Relaxed structures from a DFT study of OH on Te's site in free-standing monolayer 2H-MoTe2

They can include metastable forms and reference structures, such as a clean host or a free molecule. Learned potentials proposed many of the starting structures, and made any amorphous part.

A slab (HMo36OTe71, charge +1), relaxed in HSE06:
109
Lattice="21.0747 0 0 -10.5374 18.2512 0 0 0 20" pbc="T T F"
Te 0 2.028 8.029
Te 3.505 2.049 8.23
Te 17.57 2.049 8.23
Te -1.77 5.054 8.23
Te 1.771 5.053 8.231
Te -8.802 17.233 8.23
Te 8.803 17.233 8.229
Te 7.022 2.037 8.277
Te 10.538 2.035 8.288
Te 14.053 2.037 8.277
Te 5.277 5.075 8.269
Te 8.784 5.074 8.29
Te 12.291 5.074 8.29
Te 15.798 5.075 8.268
Te -3.518 8.105 8.277
Te 0 8.109 8.257
Te 3.519 8.105 8.278
Te 7.03 8.112 8.29
Te 10.538 8.112 8.294
Te 14.046 8.112 8.29
Te 8.784 11.149 8.29
Te 12.292 11.15 8.29
Te -5.274 11.151 8.288
Te -1.759 11.151 8.281
Te 1.76 11.151 8.281
Te 5.275 11.151 8.288
Te -7.034 14.194 8.277
Te -3.516 14.195 8.281
Te 0 14.196 8.281
Te 3.517 14.195 8.281
Te 7.034 14.194 8.277
Te 10.538 14.186 8.268
Te -5.27 17.239 8.256
Te -1.757 17.242 8.281
Te 1.758 17.242 8.281
Te 5.271 17.239 8.256
Mo 3.478 0.02 10.013
Mo 17.598 0.02 10.013
Mo 0 0.116 9.955
Mo -1.655 2.984 9.956
Mo 1.655 2.984 9.956
Mo 0 6.044 10.013
Mo 7.008 0.007 10.058
Mo 10.538 0.005 10.07
Mo 14.068 0.008 10.058
Mo 5.238 3.048 10.051
Mo 8.773 3.046 10.074
Mo 12.302 3.046 10.074
Mo 15.837 3.048 10.051
Mo 3.503 6.055 10.051
Mo 7.02 6.081 10.075
Mo 10.538 6.085 10.083
Mo 14.056 6.081 10.075
Mo 17.573 6.055 10.051
Mo -1.753 9.107 10.058
Mo 1.754 9.107 10.059
Mo 5.268 9.117 10.074
Mo 8.782 9.126 10.083
Mo 12.293 9.125 10.083
Mo 15.807 9.117 10.074
Mo -3.516 12.165 10.07
Mo 0 12.163 10.067
Mo 3.517 12.166 10.07
Mo 7.033 12.173 10.074
Mo 10.538 12.174 10.075
Mo 14.043 12.173 10.074
Mo -5.283 15.221 10.058
Mo -1.76 15.212 10.067
Mo 1.761 15.212 10.067
Mo 5.284 15.221 10.058
Mo 8.802 15.233 10.051
Mo 12.274 15.233 10.051
O 0 2.026 11.01
Te 3.42 2.036 11.794
Te 6.996 2.031 11.847
Te 14.08 2.032 11.847
Te 17.655 2.036 11.794
Te -1.717 4.986 11.795
Te 1.717 4.985 11.795
Te -3.5 8.085 11.847
Te 0 8.065 11.83
Te 3.501 8.085 11.847
Te -7.042 14.22 11.847
Te -3.524 14.204 11.85
Te 7.043 14.22 11.847
Te 1.769 17.244 11.85
Te -8.835 17.314 11.794
Te -5.309 17.261 11.829
Te 5.31 17.261 11.829
Te 8.835 17.314 11.794
Te 10.538 2.03 11.86
Te 5.253 5.061 11.853
Te 8.776 5.068 11.867
Te 12.3 5.068 11.867
Te 15.822 5.061 11.853
Te 7.021 8.108 11.867
Te 10.538 8.112 11.873
Te 14.055 8.108 11.867
Te -1.755 11.14 11.85
Te 1.756 11.14 11.85
Te -5.27 11.153 11.859
Te 5.271 11.153 11.86
Te 8.783 11.16 11.867
Te 12.293 11.16 11.867
Te 0 14.196 11.852
Te 3.525 14.204 11.85
Te 10.538 14.214 11.853
Te -1.768 17.244 11.85
H 0 2.023 11.971

A slab (HMo36OTe71, charge +1), relaxed in HSE06:
109
Lattice="21.0747 0 0 -10.5374 18.2512 0 0 0 20" pbc="T T F"
Te 0 2.011 8.008
Te 17.587 2.05 8.34
Te 3.488 2.05 8.341
Te -1.804 5.056 8.312
Te 1.804 5.056 8.312
Te -8.806 17.239 8.34
Te 8.807 17.239 8.34
Te 7.015 2.032 8.396
Te 10.537 2.031 8.408
Te 14.06 2.032 8.396
Te 5.289 5.074 8.374
Te 8.786 5.07 8.408
Te 12.289 5.07 8.408
Te 15.786 5.074 8.373
Te -3.522 8.106 8.389
Te 0 8.091 8.361
Te 3.522 8.106 8.39
Te 7.032 8.113 8.409
Te 10.537 8.111 8.412
Te 14.043 8.113 8.408
Te -1.758 11.142 8.402
Te 1.759 11.142 8.402
Te -5.276 11.151 8.404
Te 5.277 11.151 8.405
Te 8.783 11.151 8.409
Te 12.292 11.151 8.408
Te -7.035 14.197 8.393
Te -3.518 14.191 8.403
Te 0 14.19 8.4
Te 3.518 14.191 8.403
Te 7.035 14.197 8.393
Te 10.537 14.184 8.373
Te -5.274 17.238 8.366
Te -1.759 17.238 8.402
Te 1.759 17.238 8.402
Te 5.274 17.238 8.366
Mo 0 0.2 10.041
Mo -1.573 2.944 10.046
Mo 1.572 2.944 10.046
H 0.001 4.076 9.952
Mo 3.476 0.022 10.122
Mo 17.599 0.022 10.122
Mo 0.001 6.024 10.115
Mo 6.998 0.002 10.176
Mo 10.537 0.003 10.19
Mo 14.077 0.002 10.175
Mo 8.769 3.043 10.192
Mo 12.306 3.043 10.192
Mo 5.225 3.058 10.159
Mo 15.85 3.058 10.158
Mo 3.515 6.049 10.157
Mo 17.56 6.05 10.156
Mo 7.019 6.078 10.19
Mo 10.538 6.084 10.201
Mo 14.056 6.078 10.19
Mo -1.747 9.085 10.172
Mo 1.747 9.086 10.172
Mo 5.267 9.117 10.192
Mo 8.784 9.125 10.201
Mo 12.292 9.125 10.2
Mo 15.808 9.117 10.191
Mo -7.031 12.175 10.191
Mo -3.519 12.157 10.189
Mo 0 12.156 10.186
Mo 3.519 12.157 10.189
Mo 7.031 12.175 10.192
Mo 10.538 12.179 10.19
Mo -5.288 15.227 10.175
Mo -1.759 15.206 10.187
Mo 1.759 15.206 10.187
Mo 5.288 15.227 10.175
Mo 8.813 15.231 10.158
Mo 12.262 15.231 10.157
O 0 2.002 10.994
Te 3.377 2.042 11.898
Te 17.698 2.043 11.898
Te -1.734 4.963 11.915
Te 1.734 4.963 11.916
Te 0 8.035 11.945
Te -8.862 17.339 11.893
Te -5.322 17.265 11.948
Te 5.322 17.266 11.948
Te 8.862 17.339 11.893
Te 6.978 2.031 11.959
Te 10.538 2.029 11.977
Te 14.098 2.031 11.958
Te 5.253 5.056 11.969
Te 8.775 5.065 11.985
Te 12.301 5.065 11.984
Te 15.822 5.056 11.968
Te -3.5 8.073 11.96
Te 3.5 8.073 11.961
Te 7.021 8.106 11.983
Te 10.538 8.112 11.992
Te 14.055 8.106 11.983
Te -1.755 11.125 11.964
Te 1.755 11.125 11.964
Te -5.273 11.152 11.979
Te 5.274 11.152 11.98
Te 8.784 11.163 11.983
Te 12.291 11.163 11.983
Te -7.053 14.23 11.96
Te -3.529 14.201 11.965
Te 0 14.189 11.974
Te 3.53 14.201 11.966
Te 7.054 14.23 11.961
Te 10.538 14.222 11.969
Te -1.773 17.242 11.967
Te 1.773 17.242 11.967

A slab (HMo36OTe71, net moment 1 μB), relaxed in HSE06:
109
Lattice="21.0747 0 0 -10.5374 18.2512 0 0 0 20" pbc="T T F"
Te 0.083 1.975 7.978
Te 3.54 2.035 8.225
Te 1.762 5.04 8.228
Te -8.77 17.207 8.221
Te 8.813 17.238 8.23
Te 7.034 2.03 8.277
Te 10.534 2.03 8.287
Te 14.03 2.03 8.256
Te 17.575 2.08 8.278
Te -1.815 5.019 8.293
Te 5.277 5.067 8.266
Te 8.781 5.072 8.294
Te 12.286 5.072 8.304
Te 15.774 5.086 8.274
Te -3.532 8.145 8.25
Te -0.015 8.098 8.252
Te 3.508 8.095 8.286
Te 7.026 8.109 8.294
Te 10.537 8.113 8.298
Te 14.045 8.128 8.301
Te -1.758 11.15 8.291
Te 1.758 11.146 8.28
Te 5.273 11.147 8.287
Te -5.275 11.168 8.285
Te 8.782 11.15 8.294
Te 12.292 11.155 8.295
Te -7.021 14.191 8.277
Te -3.507 14.195 8.28
Te 0.005 14.194 8.278
Te 3.519 14.192 8.281
Te 7.037 14.2 8.284
Te 10.545 14.186 8.267
Te -5.251 17.23 8.252
Te -1.749 17.237 8.28
Te 1.763 17.241 8.289
Te 5.275 17.246 8.251
Mo 0.052 0.096 9.946
Mo -1.498 2.869 9.944
Mo 1.689 2.951 9.947
Mo 3.503 0.005 10.008
Mo 3.502 6.033 10.049
Mo 0.013 6.051 10.01
Mo 8.817 15.235 10.049
Mo 7.059 18.249 10.009
Mo 7.018 0 10.059
Mo 10.534 0.005 10.072
Mo 14.074 0.015 10.059
Mo 5.258 3.042 10.052
Mo 8.775 3.041 10.076
Mo 12.292 3.023 10.078
Mo 15.74 3.06 10.055
Mo 7.013 6.075 10.076
Mo 10.526 6.086 10.086
Mo 14.041 6.1 10.081
Mo 17.499 6.159 10.057
Mo -1.763 9.1 10.06
Mo 1.736 9.105 10.057
Mo 5.264 9.116 10.074
Mo 8.78 9.125 10.085
Mo 12.286 9.136 10.087
Mo -5.261 9.154 10.078
Mo -7.028 12.18 10.077
Mo -3.52 12.175 10.072
Mo 0.008 12.168 10.067
Mo 3.518 12.16 10.069
Mo 7.028 12.171 10.074
Mo 10.537 12.18 10.076
Mo -8.786 15.22 10.052
Mo -5.27 15.22 10.059
Mo -1.752 15.21 10.067
Mo 1.761 15.204 10.066
Mo 5.278 15.229 10.057
O 0.103 1.962 11.06
Te 17.663 2.06 11.748
Te -1.755 4.953 11.733
Te 3.446 2.022 11.791
Te 7.006 2.024 11.849
Te 1.708 4.965 11.786
Te -0.012 8.051 11.832
Te 3.489 8.073 11.835
Te -1.752 11.14 11.842
Te 1.755 11.134 11.848
Te -7.03 14.219 11.85
Te 3.528 14.201 11.847
Te 7.046 14.227 11.837
Te 1.775 17.242 11.842
Te -8.806 17.296 11.794
Te -5.294 17.255 11.832
Te 5.317 17.267 11.832
Te 8.851 17.322 11.783
Te 10.533 2.024 11.866
Te 14.055 2.021 11.874
Te 5.251 5.054 11.855
Te 8.77 5.066 11.868
Te 12.292 5.064 11.862
Te 15.796 5.072 11.859
Te -3.512 8.128 11.883
Te 7.015 8.106 11.865
Te 10.535 8.113 11.875
Te 14.054 8.126 11.865
Te -5.27 11.172 11.869
Te 5.268 11.15 11.86
Te 8.78 11.162 11.865
Te 12.292 11.167 11.868
Te -3.514 14.206 11.852
Te 0.006 14.194 11.856
Te 10.543 14.216 11.855
Te -1.761 17.239 11.852
H 0.129 1.952 12.022

A slab (HMo36OTe71, net moment 3 μB), relaxed in HSE06:
109
Lattice="21.0747 0 0 -10.5374 18.2512 0 0 0 20" pbc="T T F"
Te -0.071 1.974 7.953
Te 7.11 1.986 8.291
Te 17.543 2.038 8.298
Te -1.813 5.056 8.281
Te 3.525 8.203 8.291
Te -8.811 17.243 8.309
Te 5.258 17.228 8.34
Te 8.775 17.21 8.302
Te 10.56 2.027 8.401
Te 14.054 2.027 8.368
Te 3.512 2.086 8.402
Te 1.844 5.056 8.368
Te 8.782 5.058 8.4
Te 12.289 5.071 8.387
Te 15.78 5.075 8.359
Te -3.519 8.108 8.375
Te 0.012 8.095 8.356
Te 7.018 8.116 8.4
Te 10.527 8.107 8.413
Te 14.04 8.115 8.392
Te -1.761 11.144 8.381
Te -5.279 11.152 8.39
Te 1.752 11.162 8.387
Te 5.282 11.169 8.398
Te 8.783 11.153 8.388
Te 12.291 11.151 8.391
Te -7.034 14.205 8.382
Te -3.515 14.187 8.379
Te 0.004 14.191 8.378
Te 3.514 14.195 8.376
Te 7.026 14.193 8.362
Te 10.534 14.181 8.356
Te -5.261 17.246 8.359
Te -1.744 17.221 8.39
Te 1.761 17.231 8.373
Te 5.253 5.051 8.463
H -0.091 4.051 9.937
Mo -0.052 0.159 10.006
Mo -1.642 2.92 10.011
Mo 1.409 2.851 10.026
Mo 17.579 0.014 10.088
Mo 15.835 3.046 10.134
Mo -0.026 6.029 10.097
Mo 17.558 6.046 10.134
Mo 8.791 15.22 10.133
Mo 12.251 15.242 10.135
Mo -7.066 18.237 10.104
Mo 7.035 0.017 10.161
Mo 5.465 2.904 10.162
Mo 8.777 3.013 10.18
Mo 12.328 3.048 10.174
Mo 7.059 6.101 10.186
Mo 10.543 6.062 10.189
Mo 14.048 6.081 10.172
Mo 3.501 6.318 10.161
Mo -1.746 9.097 10.154
Mo 1.774 9.113 10.158
Mo 5.244 9.134 10.18
Mo 8.766 9.141 10.188
Mo 12.294 9.13 10.186
Mo 15.807 9.116 10.174
Mo -3.519 12.158 10.171
Mo -0.009 12.167 10.167
Mo 3.514 12.179 10.171
Mo 7.044 12.192 10.174
Mo 10.537 12.175 10.172
Mo 14.039 12.176 10.174
Mo -5.269 15.225 10.157
Mo -1.754 15.189 10.168
Mo 1.764 15.21 10.166
Mo 5.282 15.22 10.15
Mo 0.021 18.238 10.172
Mo 3.53 18.249 10.151
O -0.128 1.937 11
Te 3.408 2.077 11.803
Te 1.775 4.968 11.827
Te 14.099 2.022 11.942
Te 17.666 2.025 11.876
Te -1.747 4.949 11.892
Te 5.228 5.038 11.878
Te 15.819 5.052 11.94
Te 0.009 8.039 11.915
Te -3.497 8.071 11.937
Te -1.758 11.128 11.947
Te 1.747 11.151 11.945
Te -7.055 14.241 11.932
Te 7.045 14.234 11.946
Te 10.532 14.225 11.942
Te -1.754 17.222 11.944
Te -8.882 17.348 11.87
Te -5.309 17.27 11.921
Te 5.314 17.26 11.919
Te 8.832 17.322 11.868
Te 7.087 1.974 12.047
Te 10.566 2.02 11.953
Te 8.779 5.05 11.973
Te 12.306 5.063 11.974
Te 7.01 8.117 11.973
Te 10.53 8.109 11.965
Te 14.054 8.107 11.966
Te 3.502 8.188 12.045
Te -5.276 11.153 11.958
Te 5.279 11.177 11.954
Te 8.784 11.171 11.971
Te 12.29 11.166 11.967
Te -3.526 14.196 11.952
Te 0.006 14.191 11.956
Te 3.528 14.21 11.95
Te 1.781 17.236 11.953

A slab (HMo36OTe71, charge -1, net moment 2 μB), relaxed in r2SCAN+rVV10:
109
Lattice="21.2375 0 0 -10.6187 18.3922 0 0 0 20" pbc="T T F"
Te -0.074 1.888 7.953
Te 17.687 2.033 8.315
Te 0.007 8.272 8.29
Te -8.872 17.329 8.318
Te 8.809 17.286 8.308
Te 10.624 2.049 8.414
Te 14.166 2.045 8.406
Te 3.511 2.097 8.382
Te 7.083 2.053 8.387
Te -1.745 5.075 8.378
Te 1.774 5.06 8.433
Te 5.318 5.123 8.382
Te 8.848 5.105 8.434
Te 12.393 5.104 8.423
Te 15.938 5.101 8.382
Te -3.518 8.171 8.405
Te 3.531 8.192 8.388
Te 7.066 8.174 8.436
Te 10.617 8.16 8.426
Te 14.169 8.161 8.428
Te -5.312 11.233 8.408
Te 5.302 11.24 8.406
Te 8.841 11.218 8.421
Te 12.388 11.217 8.419
Te -1.78 11.267 8.41
Te 1.772 11.264 8.419
Te -7.086 14.292 8.398
Te -3.55 14.318 8.401
Te -0.009 14.324 8.398
Te 3.527 14.311 8.401
Te 7.058 14.273 8.391
Te 10.608 14.264 8.376
Te -5.322 17.381 8.363
Te -1.781 17.386 8.415
Te 1.761 17.378 8.405
Te 5.287 17.353 8.361
Mo 21.17 0.064 10.013
Mo -1.615 2.822 10.043
Mo 1.416 2.762 10.035
H -0.098 3.815 9.95
Mo -0.01 6.35 10.134
Mo -7.127 18.386 10.117
Mo 7.089 18.379 10.115
Mo 7.04 0.017 10.186
Mo 10.621 0.011 10.204
Mo 8.848 3.042 10.211
Mo 5.348 3.105 10.18
Mo 12.403 3.059 10.21
Mo 15.979 3.059 10.17
Mo 7.065 6.122 10.215
Mo 10.628 6.124 10.222
Mo 14.183 6.103 10.207
Mo 17.703 6.099 10.167
Mo 3.601 6.172 10.182
Mo -5.288 9.193 10.205
Mo -1.732 9.205 10.185
Mo 1.743 9.194 10.188
Mo 5.277 9.218 10.21
Mo 8.851 9.186 10.22
Mo 12.389 9.18 10.218
Mo -3.56 12.278 10.2
Mo -0.009 12.294 10.198
Mo 3.552 12.282 10.203
Mo 7.068 12.254 10.206
Mo 10.615 12.253 10.202
Mo 14.156 12.255 10.203
Mo -1.778 15.335 10.197
Mo 1.761 15.337 10.199
Mo 5.309 15.334 10.182
Mo 8.845 15.301 10.161
Mo 12.351 15.324 10.159
Mo -5.327 15.35 10.18
Mo 3.555 18.386 10.186
O -0.116 1.82 11.04
Te 1.707 4.963 11.812
Te 17.822 2.015 11.927
Te 3.383 2.078 11.86
Te -1.682 4.971 11.86
Te -8.95 17.449 11.887
Te 8.885 17.411 11.901
Te 7.047 2.043 12
Te 10.626 2.042 12.006
Te 14.21 2.039 11.976
Te 5.284 5.101 12.007
Te 8.84 5.096 12.001
Te 12.408 5.097 12.007
Te 15.979 5.081 11.986
Te -3.496 8.137 11.969
Te 0.004 8.214 12.047
Te 3.508 8.168 12.001
Te 7.055 8.173 11.998
Te 10.619 8.163 12.017
Te 14.183 8.156 11.996
Te -5.309 11.238 11.999
Te 5.299 11.248 12.01
Te 8.844 11.238 12.002
Te 12.388 11.236 11.999
Te -1.778 11.252 11.98
Te 1.766 11.25 11.975
Te -7.108 14.333 11.967
Te -3.565 14.33 11.985
Te -0.01 14.324 11.998
Te 3.542 14.326 11.989
Te 7.082 14.317 11.979
Te 10.609 14.313 11.976
Te -5.384 17.409 11.958
Te -1.798 17.388 11.978
Te 1.78 17.381 11.989
Te 5.35 17.385 11.96

A slab (HMo36OTe71, charge -1), relaxed in r2SCAN+rVV10:
109
Lattice="21.2375 0 0 -10.6187 18.3922 0 0 0 20" pbc="T T F"
Te 0.003 2.045 7.773
Te 3.506 2.092 8.216
Te 7.075 2.051 8.24
Te 14.167 2.051 8.239
Te 17.736 2.093 8.216
Te -1.791 5.055 8.216
Te 1.795 5.055 8.216
Te 5.325 5.118 8.218
Te 15.917 5.118 8.218
Te -3.54 8.167 8.239
Te 0.002 8.162 8.201
Te 3.544 8.167 8.239
Te -1.77 11.234 8.249
Te 1.774 11.234 8.248
Te -7.086 14.308 8.239
Te -3.544 14.308 8.249
Te 0.002 14.306 8.239
Te 3.549 14.308 8.248
Te 7.09 14.308 8.239
Te 10.621 14.29 8.218
Te -8.906 17.379 8.217
Te -5.319 17.378 8.201
Te -1.773 17.377 8.248
Te 1.777 17.377 8.248
Te 5.323 17.378 8.201
Te 8.911 17.379 8.216
Te 10.621 2.048 8.251
Te 8.852 5.11 8.267
Te 12.39 5.11 8.267
Te 7.082 8.176 8.267
Te 10.621 8.175 8.265
Te 14.16 8.177 8.267
Te -5.31 11.239 8.251
Te 5.315 11.239 8.251
Te 8.851 11.24 8.267
Te 12.392 11.24 8.268
Mo 0.002 0.341 9.881
Mo -1.474 2.897 9.882
Mo 1.479 2.897 9.882
Mo 3.52 0.014 9.966
Mo 7.049 0.002 10.025
Mo 10.621 0.008 10.041
Mo 14.192 0.002 10.025
Mo 17.722 0.014 9.965
Mo 5.315 3.108 10.018
Mo 8.846 3.054 10.048
Mo 12.396 3.054 10.048
Mo 15.926 3.108 10.018
Mo 0.002 6.107 9.966
Mo 3.58 6.114 10.018
Mo 17.662 6.115 10.018
Mo -5.294 9.199 10.048
Mo -1.752 9.169 10.025
Mo 1.757 9.169 10.025
Mo 5.298 9.199 10.048
Mo -7.069 12.273 10.048
Mo -3.544 12.259 10.041
Mo 0.002 12.264 10.035
Mo 3.548 12.259 10.041
Mo 7.073 12.273 10.048
Mo -1.766 15.327 10.035
Mo 1.771 15.327 10.035
Mo 8.885 15.303 10.018
Mo 12.357 15.303 10.018
Mo -5.324 15.355 10.025
Mo 5.328 15.355 10.025
Mo 7.068 6.124 10.051
Mo 10.621 6.135 10.061
Mo 14.174 6.124 10.052
Mo 8.854 9.196 10.061
Mo 12.388 9.196 10.061
Mo 10.621 12.278 10.052
O 0.003 2.046 11.247
Te 3.397 2.071 11.724
Te 17.845 2.071 11.724
Te -1.718 4.972 11.723
Te 1.722 4.972 11.724
Te -8.942 17.484 11.723
Te 8.947 17.484 11.723
Te 7.042 2.041 11.825
Te 10.621 2.04 11.843
Te 14.199 2.041 11.825
Te 5.295 5.101 11.848
Te 8.843 5.1 11.843
Te 12.399 5.1 11.842
Te 15.947 5.101 11.848
Te -3.515 8.144 11.825
Te 0.002 8.105 11.807
Te 3.519 8.144 11.825
Te 7.069 8.173 11.842
Te 14.173 8.173 11.843
Te -5.303 11.243 11.843
Te -1.763 11.221 11.819
Te 1.768 11.221 11.819
Te 5.307 11.243 11.843
Te 8.847 11.253 11.842
Te 12.395 11.253 11.843
Te -7.093 14.341 11.825
Te -3.553 14.32 11.819
Te 0.002 14.306 11.831
Te 3.557 14.32 11.819
Te 7.098 14.341 11.825
Te 10.621 14.325 11.848
Te -5.369 17.407 11.807
Te -1.787 17.378 11.819
Te 1.791 17.378 11.819
Te 5.373 17.407 11.807
Te 10.621 8.175 11.859
H 0.002 2.047 12.227

A slab (HMo36OTe71, charge -1, net moment 2 μB), relaxed in r2SCAN+rVV10:
109
Lattice="21.2375 0 0 -10.6187 18.3922 0 0 0 20" pbc="T T F"
Te -0.002 2.078 8.06
Te 3.581 2.041 8.229
Te 17.657 2.043 8.228
Te 7.091 2.041 8.308
Te 10.618 2.041 8.315
Te 14.146 2.041 8.307
Te -1.779 5.106 8.268
Te 1.775 5.1 8.273
Te 5.32 5.108 8.299
Te 8.852 5.11 8.321
Te 12.383 5.11 8.321
Te 15.915 5.11 8.297
Te -3.541 8.171 8.312
Te -0.001 8.195 8.273
Te 3.539 8.168 8.313
Te 7.081 8.174 8.325
Te 10.617 8.176 8.327
Te 14.154 8.175 8.323
Te -5.313 11.238 8.32
Te -1.773 11.243 8.31
Te 1.771 11.242 8.311
Te 5.311 11.237 8.321
Te 8.85 11.24 8.327
Te 12.386 11.24 8.326
Te -7.085 14.306 8.312
Te -3.537 14.299 8.308
Te -0.001 14.302 8.309
Te 3.536 14.298 8.308
Te 7.085 14.307 8.313
Te 10.618 14.304 8.301
Te -8.859 17.377 8.266
Te -5.295 17.359 8.283
Te -1.764 17.364 8.306
Te 1.763 17.364 8.306
Te 5.295 17.358 8.283
Te 8.859 17.377 8.266
Mo 3.545 0.019 10.045
Mo 17.693 0.02 10.044
Mo -0.001 0.109 9.983
Mo 1.786 2.988 9.975
Mo 19.45 3.001 9.974
Mo -0.005 6.153 10.05
Mo 5.296 3.056 10.083
Mo 8.852 3.064 10.109
Mo 12.385 3.064 10.108
Mo 15.939 3.058 10.081
Mo 3.544 6.106 10.085
Mo 7.076 6.123 10.11
Mo 10.618 6.132 10.118
Mo 14.159 6.124 10.108
Mo 17.692 6.108 10.083
Mo -5.309 9.192 10.11
Mo -1.756 9.193 10.093
Mo 1.754 9.192 10.094
Mo 5.306 9.19 10.111
Mo 8.85 9.196 10.12
Mo 12.386 9.196 10.12
Mo -7.081 12.267 10.111
Mo -3.54 12.262 10.106
Mo -0.001 12.261 10.103
Mo 3.538 12.261 10.107
Mo 7.08 12.267 10.112
Mo 10.619 12.276 10.113
Mo -5.307 15.331 10.093
Mo -1.771 15.324 10.102
Mo 1.769 15.323 10.102
Mo 5.305 15.331 10.093
Mo 8.867 15.347 10.088
Mo 12.372 15.346 10.088
Mo -3.54 18.381 10.091
Mo -0.001 18.387 10.104
Mo 3.54 18.381 10.09
O -0.003 2.082 10.975
Te -1.733 5.021 11.812
Te 1.729 5.016 11.81
Te -8.898 17.462 11.823
Te 8.896 17.464 11.824
Te 3.487 2.035 11.855
Te 7.062 2.036 11.882
Te 10.619 2.037 11.9
Te 14.175 2.037 11.88
Te 17.752 2.038 11.85
H -0.001 2.072 11.94
Te 5.294 5.09 11.887
Te 8.844 5.103 11.905
Te 12.393 5.103 11.904
Te 15.942 5.092 11.885
Te -3.523 8.148 11.881
Te -0.001 8.149 11.884
Te 3.521 8.146 11.883
Te 7.071 8.167 11.905
Te 10.618 8.174 11.914
Te 14.165 8.168 11.904
Te -5.308 11.239 11.9
Te -1.769 11.231 11.893
Te 1.767 11.23 11.893
Te 5.307 11.239 11.901
Te 8.849 11.25 11.906
Te 12.388 11.249 11.906
Te -7.092 14.333 11.885
Te -3.545 14.309 11.893
Te -0.001 14.303 11.895
Te 3.544 14.309 11.894
Te 7.092 14.334 11.885
Te 10.619 14.335 11.894
Te -5.335 17.383 11.869
Te -1.776 17.368 11.893
Te 1.776 17.368 11.892
Te 5.335 17.384 11.868

A slab (HMo36OTe71, charge -1, net moment 4 μB), relaxed in r2SCAN+rVV10:
109
Lattice="21.2375 0 0 -10.6187 18.3922 0 0 0 20" pbc="T T F"
Te -0.074 1.892 7.933
Te 7.139 2.008 8.316
Te 17.684 2.034 8.296
Te 0.003 8.289 8.288
Te 3.518 8.258 8.313
Te -8.868 17.321 8.301
Te 8.813 17.284 8.294
Te 5.289 17.352 8.349
Te 10.631 2.047 8.419
Te 14.169 2.044 8.391
Te 3.52 2.086 8.394
Te -1.751 5.083 8.364
Te 1.763 5.078 8.442
Te 8.831 5.092 8.421
Te 12.387 5.103 8.407
Te 15.931 5.104 8.372
Te -3.522 8.174 8.397
Te 7.047 8.158 8.422
Te 10.602 8.151 8.429
Te 14.161 8.16 8.417
Te -5.317 11.231 8.403
Te 5.305 11.242 8.41
Te 8.837 11.21 8.406
Te 12.384 11.211 8.408
Te -1.786 11.273 8.399
Te 1.763 11.281 8.407
Te -7.084 14.289 8.391
Te -3.548 14.312 8.39
Te -0.003 14.326 8.389
Te 3.531 14.314 8.387
Te 7.061 14.272 8.374
Te 10.608 14.256 8.368
Te -5.308 17.373 8.367
Te -1.766 17.368 8.405
Te 1.768 17.376 8.389
Te 5.245 5.081 8.476
H -0.112 3.819 9.942
Mo 21.176 0.058 9.999
Mo 1.385 2.748 10.033
Mo -1.626 2.826 10.027
Mo -0.028 6.363 10.127
Mo 8.841 15.299 10.148
Mo 12.35 15.323 10.149
Mo -7.131 18.361 10.111
Mo 7.092 18.382 10.098
Mo 7.076 0.019 10.181
Mo 5.462 2.922 10.184
Mo 8.83 3.033 10.205
Mo 12.417 3.066 10.199
Mo 15.98 3.056 10.156
Mo 7.078 6.125 10.211
Mo 10.617 6.099 10.214
Mo 14.171 6.103 10.197
Mo 17.697 6.1 10.156
Mo 3.5 6.357 10.182
Mo -5.295 9.188 10.197
Mo -1.74 9.218 10.177
Mo 1.758 9.218 10.18
Mo 5.26 9.2 10.203
Mo 8.823 9.185 10.212
Mo 12.385 9.177 10.209
Mo 10.609 12.24 10.192
Mo -3.562 12.277 10.193
Mo -0.015 12.301 10.19
Mo 3.544 12.291 10.194
Mo 7.081 12.261 10.195
Mo 14.148 12.251 10.195
Mo -5.318 15.338 10.174
Mo -1.774 15.323 10.19
Mo 1.77 15.34 10.189
Mo 5.314 15.33 10.169
Mo 0.013 18.387 10.196
Mo 3.557 18.386 10.173
O -0.13 1.813 11.033
Te 3.398 2.071 11.835
Te -1.691 4.972 11.849
Te 1.703 4.982 11.787
Te 17.821 2.014 11.913
Te 5.217 5.065 11.91
Te -8.952 17.441 11.883
Te -5.368 17.401 11.942
Te 5.355 17.385 11.943
Te 8.887 17.41 11.885
Te 10.638 2.039 11.985
Te 14.217 2.037 11.965
Te 8.826 5.084 12.003
Te 12.404 5.095 12.004
Te 15.973 5.08 11.972
Te -3.5 8.137 11.96
Te 0.001 8.233 12.033
Te 7.037 8.161 11.998
Te 10.604 8.154 11.997
Te 14.175 8.153 11.988
Te -5.315 11.234 11.989
Te 8.84 11.232 11.997
Te 12.382 11.23 11.993
Te -1.783 11.258 11.976
Te 1.759 11.27 11.97
Te 5.303 11.253 11.988
Te -7.11 14.331 11.958
Te -3.562 14.323 11.982
Te -0.002 14.327 11.991
Te 3.548 14.33 11.981
Te 7.085 14.319 11.971
Te 10.606 14.307 11.962
Te -1.779 17.368 11.974
Te 1.791 17.379 11.983
Te 7.113 1.994 12.067
Te 3.495 8.243 12.065
